Relaxed structures: In0.5Al0.125Ga0.375As/In0.5Al0.5As on InP(001)

Each layer is strained to the substrate's lattice, and an alloy is one quasirandom cell.

A superlattice of the two layers (Al15As48Ga7In26), relaxed in r2SCAN:
96
Lattice="8.3226 0 0 0 8.3226 0 0 0 35.1041" pbc="T T T"
Al 4.197 4.199 0.722
In 8.284 4.199 0.725
In 4.199 8.282 0.726
In 8.281 8.278 0.725
As 2.189 4.186 2.111
As 6.13 4.255 2.233
As 2.078 8.312 2.233
As 6.24 8.224 2.354
In 2.122 2.128 3.722
Ga 6.205 6.2 3.738
In 6.208 2.117 3.755
In 2.117 6.207 3.751
As 8.215 6.137 5.145
As 0.011 2.191 5.253
As 4.272 6.244 5.259
As 4.156 2.081 5.368
Ga 4.193 4.195 6.649
Ga 8.286 4.199 6.638
In 8.287 8.292 6.646
Al 4.194 8.293 6.657
As 2.078 4.263 7.946
As 2.185 8.217 8.045
As 6.239 4.164 8.051
As 6.134 0.005 8.15
Ga 2.116 6.207 9.435
Ga 6.212 6.215 9.449
In 2.114 2.11 9.456
Ga 6.208 2.114 9.461
As 0.005 6.237 10.735
As 8.214 2.077 10.848
As 4.162 6.133 10.846
As 4.272 2.184 10.961
Al 4.194 4.196 12.357
In 8.284 4.196 12.36
In 4.195 8.283 12.361
In 8.279 8.279 12.361
As 2.187 4.154 13.748
As 2.076 0.013 13.867
As 6.129 4.276 13.864
As 6.237 8.207 13.984
In 2.122 2.121 15.391
In 6.207 2.115 15.359
In 2.114 6.207 15.355
Ga 6.202 6.204 15.387
As 8.23 6.127 16.776
As 8.307 2.188 16.892
As 4.248 6.238 16.892
As 4.185 2.08 17.008
Al 4.193 4.191 18.282
Al 8.286 4.194 18.274
Al 4.197 8.289 18.286
In 8.284 8.284 18.279
As 2.078 4.188 19.554
As 6.239 4.259 19.673
As 2.188 8.307 19.667
As 6.128 8.228 19.787
In 2.121 2.122 21.168
In 6.208 2.117 21.199
In 2.118 6.209 21.205
Al 6.209 6.208 21.178
As 8.21 6.239 22.58
As 0.011 2.078 22.693
As 4.282 6.128 22.697
As 4.156 2.187 22.809
Al 4.194 4.193 24.201
In 8.285 4.195 24.202
In 4.197 8.286 24.199
In 8.283 8.284 24.201
As 2.187 4.277 25.604
As 6.129 4.162 25.718
As 2.079 8.216 25.718
As 6.24 0.002 25.833
In 2.118 2.117 27.106
Al 6.21 2.113 27.112
Al 2.114 6.211 27.1
Al 6.212 6.212 27.107
As 0.002 6.129 28.395
As 8.216 2.187 28.507
As 4.162 6.24 28.507
As 4.276 2.08 28.618
Al 4.191 4.192 29.905
Al 8.291 4.193 29.9
Al 4.193 8.291 29.912
In 8.287 8.286 29.906
As 2.081 4.155 31.183
As 2.188 0.01 31.297
As 6.241 4.28 31.293
As 6.128 8.212 31.408
In 2.124 2.12 32.831
In 6.211 2.118 32.796
In 2.118 6.207 32.8
Al 6.21 6.209 32.818
As 8.228 6.239 34.2
As 8.31 2.077 34.323
As 4.262 6.129 34.316
As 4.189 2.187 34.44
